Relaxed structures from a DFT study of Cl on O's site in amorphous In-Zn oxide (In:Zn = 1:3)

They can include metastable forms and reference structures, such as a clean host or a free molecule. Learned potentials proposed many of the starting structures, and made any amorphous part.

A periodic cell (ClIn18O80Zn54, charge +1), relaxed in r2SCAN:
153
Lattice="12.4215 0 0 0 12.4215 0 0 0 12.4215" pbc="T T T"
In 9.314 1.026 0.048
Zn 7.331 4.146 0.09
O 3.17 7.315 0.148
Zn 1.228 7.686 0.143
O 10.361 6.601 0.253
Zn 4.777 11.192 0.341
In 3.739 5.216 0.528
O 0.909 9.772 0.469
O 10.305 11.617 0.467
O 1.729 4.51 0.601
Zn 10.527 4.582 0.615
O 5.897 0.481 0.742
Zn 1 2.543 0.67
O 5.375 9.221 0.82
O 0.144 0.706 0.889
In 4.415 1.927 0.959
O 7.554 6.861 1.437
In 1.879 12.099 1.474
O 8.755 4.301 1.558
O 2.542 1.729 1.71
O 11.766 3.446 1.659
Cl 7.995 10.797 1.695
O 5.117 3.704 1.773
O 0.489 6.992 1.796
Zn 11.031 7.495 1.779
O 8.802 1.278 2.048
Zn 6.139 5.582 2.003
In 3.924 8.273 2.01
O 3.727 11.259 2.101
In 6.936 8.677 2.159
Zn 10.475 11.095 2.298
Zn 7.032 0.535 2.382
Zn 11.62 1.52 2.38
In 0.668 5.009 2.438
O 4.34 6.248 2.406
Zn 0.594 9.343 2.434
O 11.056 9.303 2.594
Zn 8.754 5.921 2.77
Zn 8.594 3.001 2.962
O 2.281 8.638 3.171
O 1.096 11.18 3.258
O 10.394 6.565 3.393
Zn 5.059 2.988 3.527
O 2.38 4.32 3.482
O 10.837 0.04 3.553
Zn 2.208 2.364 3.589
Zn 4.388 12.272 3.627
O 5.487 8.588 3.693
O 8.215 8.617 3.76
O 6.919 2.392 3.942
O 7.113 5.664 3.854
O 6.351 12.035 3.947
O 0.42 1.79 3.961
Zn 3.862 5.542 4.14
O 3.884 1.601 4.212
Zn 2.618 10.32 4.159
Zn 9.397 0.751 4.483
O 12.36 4.733 4.477
In 10.119 8.517 4.451
Zn 0.203 12.354 4.529
O 9.639 2.754 4.644
Zn 1.625 7.751 4.814
Zn 5.909 10.222 4.769
Zn 11.612 2.99 4.859
Zn 6.81 4.166 4.989
O 4.845 4.176 5.103
In 7.111 7.467 5.097
O 12.141 8.031 5.112
O 4.136 11.003 5.132
Zn 11.274 6.163 5.173
Zn 6.577 0.943 5.358
Zn 1.682 4.582 5.377
O 2.684 6.351 5.582
O 9.17 6.977 5.879
O 1.988 9.388 5.915
O 10.287 10.016 5.907
Zn 3.971 2.623 6.015
O 8.393 0.444 6.086
O 7.081 9.548 6.21
In 12.356 9.765 6.349
O 2.186 3.089 6.395
O 0.304 11.839 6.356
O 5.682 6.875 6.584
O 5.372 1.501 6.814
O 11.262 2.452 6.77
In 9.184 2.768 6.798
O 7.36 3.81 6.78
Zn 3.42 10.371 6.787
In 8.694 10.848 6.92
Zn 3.732 7.379 6.958
O 11.767 5.84 7.063
Zn 11.585 0.627 7.361
Zn 6.505 5.421 7.596
Zn 1.088 5.971 7.825
In 9.653 6.401 7.801
O 4.479 9.083 7.839
Zn 11.672 4.006 7.913
In 6.455 8.451 8.042
Zn 1.695 2.542 8.159
O 10.201 11.857 8.242
Zn 4.361 0.584 8.313
In 6.524 2.447 8.335
O 9.797 4.351 8.31
O 2.43 7.1 8.444
O 0.294 9.801 8.408
O 3.172 11.517 8.368
O 7.649 6.767 8.542
Zn 1.252 11.694 8.534
O 0.533 1.08 8.685
O 8.541 2.082 8.729
O 0.905 4.276 8.828
O 7.864 9.973 8.793
O 3.391 2.117 9.04
O 5.833 4.292 9.098
O 10.442 7.477 9.342
O 6.041 0.656 9.414
Zn 1.001 8.325 9.382
Zn 11.267 10.662 9.383
Zn 4.038 10.102 9.493
Zn 9.298 0.504 9.567
Zn 9.092 8.714 9.864
Zn 6.85 11.316 9.854
Zn 4.204 3.672 9.992
O 5.452 7.492 10.064
In 9.427 3.565 10.262
O 2.57 9.141 10.342
Zn 6.519 5.821 10.366
In 3.402 7.15 10.404
O 0.343 11.578 10.549
Zn 12.365 1.134 10.624
Zn 2.936 1.317 10.814
O 10.469 1.643 10.789
O 3.162 5.083 10.758
O 0.693 6.915 10.801
O 5.367 10.537 10.824
In 1.028 4.566 10.926
Zn 11.136 6.555 10.863
O 10.48 9.793 10.861
O 8.288 5.235 11.048
O 8.222 12.127 11.041
O 11.231 4.522 11.132
O 1.32 2.414 11.167
Zn 6.396 1.276 11.293
Zn 1.931 10.631 11.336
O 4.633 2.321 11.397
Zn 6.027 8.759 11.447
O 7.986 8.684 11.527
O 7.926 2.497 11.655
Zn 8.937 10.451 11.887
O 3.014 12.121 11.946
Zn 11.788 10.718 12.098
O 5.768 5.315 12.234
Zn 8.509 6.883 12.155

A periodic cell (ClIn18O80Zn54, charge +1), relaxed in HSE06:
153
Lattice="12.4215 0 0 0 12.4215 0 0 0 12.4215" pbc="T T T"
In 9.301 1.017 0.018
Zn 7.356 4.143 0.098
O 3.171 7.305 0.147
Zn 1.225 7.662 0.147
O 10.364 6.61 0.265
Zn 4.768 11.193 0.344
O 0.872 9.73 0.444
In 3.739 5.218 0.525
O 10.299 11.623 0.457
O 1.744 4.508 0.596
Zn 10.529 4.591 0.625
O 5.887 0.487 0.736
Zn 0.999 2.542 0.666
O 5.367 9.216 0.833
O 0.161 0.703 0.905
In 4.429 1.94 0.961
O 7.539 6.864 1.441
In 1.902 12.136 1.478
O 8.758 4.301 1.579
O 2.561 1.747 1.699
O 11.779 3.453 1.66
Cl 8.003 10.768 1.684
O 5.118 3.692 1.79
O 0.492 6.953 1.797
Zn 11.052 7.49 1.803
O 8.787 1.278 1.998
Zn 6.133 5.579 2.018
In 3.926 8.253 2.007
O 3.725 11.29 2.105
In 6.928 8.668 2.167
Zn 10.463 11.102 2.289
Zn 7.046 0.496 2.356
Zn 11.63 1.518 2.382
In 0.676 4.992 2.437
O 4.331 6.24 2.397
Zn 0.6 9.385 2.415
O 11.062 9.315 2.605
Zn 8.746 5.931 2.774
Zn 8.597 2.967 2.964
O 2.284 8.644 3.145
O 1.113 11.198 3.238
O 10.38 6.584 3.407
O 10.823 0.046 3.548
Zn 5.076 2.977 3.542
O 2.372 4.32 3.482
Zn 2.212 2.365 3.582
Zn 4.4 12.275 3.643
O 5.487 8.579 3.682
O 8.215 8.61 3.759
O 7.114 5.676 3.867
O 6.359 12.035 3.935
O 0.421 1.794 3.964
O 6.932 2.404 3.968
Zn 3.856 5.541 4.138
Zn 2.628 10.32 4.139
O 3.881 1.604 4.213
In 10.117 8.521 4.45
Zn 9.426 0.739 4.548
O 12.356 4.736 4.473
Zn 0.2 12.351 4.509
O 9.641 2.739 4.665
Zn 1.625 7.776 4.806
Zn 5.917 10.213 4.757
Zn 11.62 2.992 4.874
Zn 6.805 4.174 4.998
O 4.845 4.181 5.097
In 7.131 7.464 5.103
O 12.137 8.044 5.119
O 4.146 10.989 5.125
Zn 11.29 6.178 5.177
Zn 6.592 0.939 5.356
Zn 1.682 4.592 5.368
O 2.682 6.366 5.57
O 9.179 6.978 5.889
O 1.972 9.417 5.895
O 10.279 9.994 5.92
Zn 3.97 2.636 6.008
O 8.378 0.39 6.096
O 7.088 9.531 6.2
In 12.348 9.771 6.347
O 0.268 11.836 6.334
O 2.191 3.118 6.41
O 5.702 6.871 6.581
O 5.378 1.517 6.813
O 11.252 2.464 6.787
In 9.196 2.827 6.81
O 7.371 3.831 6.787
Zn 3.424 10.359 6.776
In 8.694 10.83 6.92
Zn 3.747 7.351 6.962
O 11.778 5.846 7.074
Zn 11.581 0.626 7.363
Zn 6.527 5.436 7.626
In 9.661 6.419 7.803
O 4.489 9.07 7.831
Zn 11.669 4.023 7.923
Zn 1.095 5.954 7.863
In 6.459 8.457 8.018
Zn 1.699 2.542 8.165
O 10.192 11.858 8.241
Zn 4.366 0.593 8.312
In 6.532 2.453 8.319
O 9.795 4.377 8.325
O 0.295 9.799 8.396
O 3.184 11.513 8.356
O 7.661 6.805 8.535
O 2.44 7.095 8.452
Zn 1.263 11.686 8.534
O 0.538 1.067 8.674
O 8.541 2.109 8.708
O 7.848 9.978 8.775
O 0.898 4.266 8.851
O 3.386 2.107 9.051
O 5.835 4.279 9.099
O 6.052 0.673 9.403
O 10.43 7.469 9.351
Zn 1.021 8.333 9.38
Zn 11.266 10.662 9.368
Zn 9.288 0.525 9.547
Zn 4.033 10.088 9.483
Zn 9.069 8.702 9.859
Zn 6.84 11.32 9.852
Zn 4.202 3.664 9.993
O 5.436 7.474 10.084
In 9.422 3.578 10.266
O 2.576 9.135 10.349
Zn 6.49 5.803 10.399
In 3.397 7.143 10.411
O 0.337 11.571 10.543
Zn 12.355 1.132 10.605
Zn 2.924 1.318 10.829
O 10.457 1.653 10.781
O 3.161 5.083 10.758
O 0.696 6.898 10.795
O 10.459 9.8 10.835
O 5.362 10.532 10.815
In 1.029 4.563 10.938
Zn 11.139 6.551 10.871
O 8.219 12.131 11.024
O 11.225 4.517 11.139
O 8.281 5.239 11.052
O 1.303 2.414 11.165
Zn 6.388 1.29 11.284
O 4.619 2.316 11.405
Zn 6.02 8.761 11.449
Zn 1.911 10.614 11.356
O 7.978 8.681 11.524
O 7.93 2.501 11.634
Zn 8.931 10.454 11.868
O 2.998 12.106 11.951
Zn 11.767 10.704 12.076
Zn 8.514 6.889 12.171
O 5.763 5.287 12.258

A periodic cell (ClIn18O80Zn54, charge -1), relaxed in r2SCAN:
153
Lattice="12.4215 0 0 0 12.4215 0 0 0 12.4215" pbc="T T T"
O 5.845 5.444 0.102
Zn 1.221 7.04 0.144
O 3.16 7.104 0.108
In 9.041 1.025 0.172
Zn 7.302 4.21 0.164
Zn 4.786 11.155 0.183
O 10.371 6.458 0.312
O 6.041 0.331 0.606
Zn 10.488 4.462 0.603
O 1.575 4.659 0.583
In 3.779 5.035 0.615
Zn 1.007 2.707 0.685
O 5.282 9.274 0.746
O 9.775 11.515 0.719
In 4.284 1.474 1.049
O 2.068 9.801 1.02
O 12.289 12.366 1.12
O 7.7 7.272 1.507
O 4.689 3.41 1.642
O 8.749 4.294 1.601
In 1.908 11.899 1.576
O 2.228 1.634 1.667
O 11.756 3.292 1.653
Zn 11.054 7.555 1.73
In 3.769 8.338 1.809
O 0.528 6.988 1.918
Zn 6.146 6.237 1.985
In 7.184 9.323 2.045
O 3.974 11.934 2.045
Zn 7.112 12.145 2.136
O 8.583 1.128 2.229
Zn 10.882 11.124 2.258
Zn 11.744 1.389 2.384
O 4.28 6.301 2.428
Zn 0.823 9.158 2.437
In 0.538 4.995 2.522
O 11.302 9.31 2.64
Zn 8.77 6.001 2.7
Zn 8.399 2.973 2.954
Zn 5.035 3.163 3.448
O 10.417 6.618 3.363
O 2.448 8.5 3.403
Zn 2.202 2.358 3.531
O 2.287 4.343 3.487
O 1.244 11.142 3.477
O 5.703 8.699 3.553
O 10.892 0.008 3.653
O 7.137 5.814 3.805
O 8.364 8.933 3.767
Zn 4.439 12.374 3.847
O 0.424 1.788 3.997
O 6.822 2.619 4.036
O 6.432 12.04 3.964
Zn 3.755 5.629 4.144
Zn 9.255 0.746 4.218
O 3.882 1.728 4.206
In 10.233 8.595 4.424
Zn 2.656 10.195 4.356
O 12.246 4.723 4.536
O 9.579 2.749 4.592
Zn 0.251 12.35 4.623
Zn 5.966 10.256 4.723
Zn 11.513 2.938 4.804
In 7.157 7.641 4.938
Zn 1.608 7.665 4.943
Zn 6.781 4.363 5
O 4.811 4.31 5.076
Zn 11.139 6.169 5.237
O 12.16 8.001 5.202
O 4.184 10.995 5.2
Zn 6.609 1.077 5.268
Zn 1.591 4.492 5.378
O 2.602 6.239 5.737
O 9.239 6.991 5.882
O 8.408 0.516 6
Zn 4.017 2.72 5.968
O 10.361 10.004 5.985
O 2.054 9.281 6.092
O 7.111 9.579 6.184
O 2.203 3.041 6.374
In 12.411 9.739 6.417
O 5.713 6.925 6.52
O 0.403 11.811 6.461
O 11.239 2.47 6.747
In 9.146 2.662 6.747
O 5.367 1.546 6.773
O 7.364 3.825 6.769
In 8.727 10.924 6.848
Zn 3.489 10.354 6.866
Zn 3.761 7.353 7.003
O 11.75 5.884 7.136
Zn 11.577 0.643 7.311
Zn 6.483 5.438 7.546
Zn 1.148 5.914 7.755
Zn 11.6 4.03 7.898
In 9.648 6.451 7.862
O 4.502 9.045 7.901
In 6.498 8.477 7.976
Zn 1.697 2.498 8.111
O 10.208 11.932 8.148
Zn 4.335 0.608 8.25
In 6.56 2.447 8.305
O 9.743 4.367 8.339
O 3.17 11.515 8.403
O 7.623 6.754 8.522
O 2.473 7.015 8.489
O 0.309 9.716 8.483
Zn 1.264 11.708 8.58
O 0.493 1.089 8.682
O 0.89 4.203 8.749
O 7.838 10.041 8.704
O 8.573 2.005 8.751
O 3.334 2.07 9.075
O 5.849 4.277 9.118
O 5.988 0.684 9.337
Zn 11.322 10.671 9.295
O 10.369 7.564 9.459
Zn 1.003 8.214 9.458
Zn 3.938 10.046 9.547
Zn 9.295 0.302 9.683
Zn 6.794 11.351 9.74
Zn 9.144 8.978 9.866
Zn 4.273 3.533 10.058
O 5.462 7.399 10.1
In 9.365 3.49 10.262
Zn 6.638 5.853 10.286
In 3.438 7.016 10.417
O 2.54 9.032 10.405
Zn 12.282 1.166 10.538
O 9.994 10.625 10.596
O 0.374 11.588 10.594
O 0.672 6.619 10.705
O 5.389 10.472 10.71
Zn 2.894 1.216 10.82
In 1.035 4.461 10.824
O 3.206 4.927 10.816
Zn 11.066 6.442 10.868
O 10.394 1.493 10.951
O 11.174 4.394 11.114
O 8.294 5.267 11.087
O 7.95 12.243 11.098
O 1.242 2.339 11.234
Zn 6.342 1.257 11.268
Zn 6.008 8.714 11.439
O 4.563 2.181 11.487
O 7.989 8.7 11.453
Zn 1.825 10.429 11.549
O 7.875 2.575 11.693
O 3.009 12.039 11.908
Cl 11.96 8.973 12.036
Zn 11.399 11.333 11.999
Zn 8.523 10.502 12.069
Zn 8.531 6.938 12.199

A periodic cell (ClIn18O80Zn54, charge -1), relaxed in HSE06:
153
Lattice="12.4215 0 0 0 12.4215 0 0 0 12.4215" pbc="T T T"
O 5.841 5.42 0.125
Zn 1.193 6.988 0.141
O 3.128 7.084 0.088
In 9.037 1.015 0.153
Zn 7.322 4.214 0.167
Zn 4.786 11.15 0.195
O 10.373 6.469 0.317
O 6.028 0.34 0.599
Zn 10.49 4.47 0.612
O 1.577 4.659 0.577
In 3.781 5.031 0.611
Zn 1.01 2.712 0.684
O 9.785 11.525 0.709
O 5.246 9.259 0.762
In 4.278 1.473 1.039
O 2.063 9.816 1.01
O 12.299 12.364 1.121
O 7.693 7.283 1.515
O 4.641 3.399 1.648
O 8.754 4.301 1.61
In 1.914 11.908 1.564
O 2.224 1.632 1.66
O 11.769 3.303 1.667
Zn 11.065 7.545 1.752
In 3.707 8.328 1.753
O 0.523 6.952 1.923
Zn 6.137 6.254 1.99
O 3.968 11.956 2.039
In 7.179 9.322 2.07
Zn 7.119 12.116 2.118
O 8.589 1.124 2.203
Zn 10.874 11.128 2.254
Zn 11.764 1.378 2.391
O 4.265 6.321 2.4
Zn 0.82 9.192 2.432
In 0.544 4.979 2.534
O 11.306 9.314 2.644
Zn 8.764 6.016 2.705
Zn 8.413 2.958 2.946
Zn 5.039 3.143 3.444
O 10.409 6.629 3.381
O 2.443 8.509 3.379
Zn 2.206 2.357 3.523
O 2.284 4.341 3.484
O 1.26 11.156 3.46
O 5.745 8.689 3.592
O 10.894 0.004 3.654
O 7.138 5.822 3.812
O 8.388 8.919 3.773
Zn 4.446 12.373 3.843
O 0.427 1.79 4.006
O 6.831 2.626 4.029
O 6.433 12.056 3.961
Zn 3.763 5.638 4.117
Zn 9.26 0.744 4.213
O 3.879 1.722 4.213
Zn 2.662 10.196 4.341
In 10.242 8.596 4.432
O 12.252 4.729 4.545
O 9.586 2.736 4.594
Zn 0.259 12.344 4.612
Zn 5.986 10.268 4.722
Zn 11.522 2.946 4.819
In 7.174 7.644 4.93
Zn 1.613 7.691 4.943
Zn 6.775 4.363 4.994
O 4.812 4.312 5.05
O 12.158 8.01 5.216
O 4.192 10.985 5.187
Zn 6.613 1.086 5.267
Zn 11.148 6.178 5.252
Zn 1.613 4.527 5.377
O 2.635 6.268 5.696
O 9.247 6.986 5.907
O 8.413 0.507 6.001
Zn 4.015 2.734 5.958
O 10.359 9.999 5.992
O 2.034 9.315 6.074
O 7.136 9.59 6.183
O 2.212 3.083 6.392
In 12.4 9.74 6.424
O 5.748 6.917 6.518
O 0.381 11.807 6.454
In 9.136 2.65 6.734
O 5.373 1.564 6.777
O 11.215 2.47 6.758
O 7.376 3.825 6.763
Zn 3.504 10.331 6.85
In 8.737 10.921 6.854
Zn 3.785 7.311 7.002
O 11.749 5.882 7.157
Zn 11.571 0.643 7.319
Zn 6.516 5.439 7.561
Zn 1.114 5.909 7.847
Zn 11.576 4.031 7.901
In 9.642 6.452 7.874
In 6.518 8.486 7.941
O 4.521 9.022 7.885
Zn 1.701 2.505 8.115
O 10.197 11.932 8.156
Zn 4.345 0.614 8.257
In 6.565 2.451 8.298
O 9.729 4.383 8.363
O 3.189 11.504 8.382
O 7.618 6.778 8.534
O 2.478 7.006 8.49
O 0.303 9.724 8.477
Zn 1.279 11.703 8.53
O 0.504 1.076 8.67
O 8.569 2.024 8.737
O 7.828 10.047 8.694
O 0.859 4.182 8.777
O 3.333 2.064 9.078
O 5.854 4.264 9.113
O 6.002 0.697 9.333
Zn 11.326 10.69 9.31
O 10.351 7.555 9.462
Zn 1.006 8.239 9.477
Zn 3.951 10.026 9.527
Zn 9.29 0.326 9.678
Zn 6.786 11.348 9.753
Zn 9.123 8.97 9.874
Zn 4.271 3.531 10.056
O 5.436 7.382 10.137
In 9.357 3.5 10.267
Zn 6.628 5.855 10.292
In 3.425 7.003 10.414
O 2.551 9.029 10.402
Zn 12.284 1.16 10.525
O 9.998 10.589 10.607
O 0.362 11.588 10.591
O 0.661 6.598 10.685
O 5.381 10.465 10.711
Zn 2.887 1.226 10.828
In 1.03 4.449 10.835
O 3.197 4.921 10.812
O 10.392 1.495 10.948
Zn 11.057 6.434 10.868
O 11.159 4.386 11.125
O 8.286 5.272 11.092
O 7.959 12.242 11.089
O 1.228 2.341 11.235
Zn 6.339 1.262 11.269
O 4.555 2.183 11.489
Zn 5.995 8.713 11.455
O 7.973 8.698 11.46
Zn 1.827 10.435 11.537
O 7.89 2.575 11.686
O 3.001 12.042 11.91
Cl 11.993 8.958 12.03
Zn 11.4 11.318 12.001
Zn 8.523 10.501 12.075
Zn 8.531 6.949 12.214
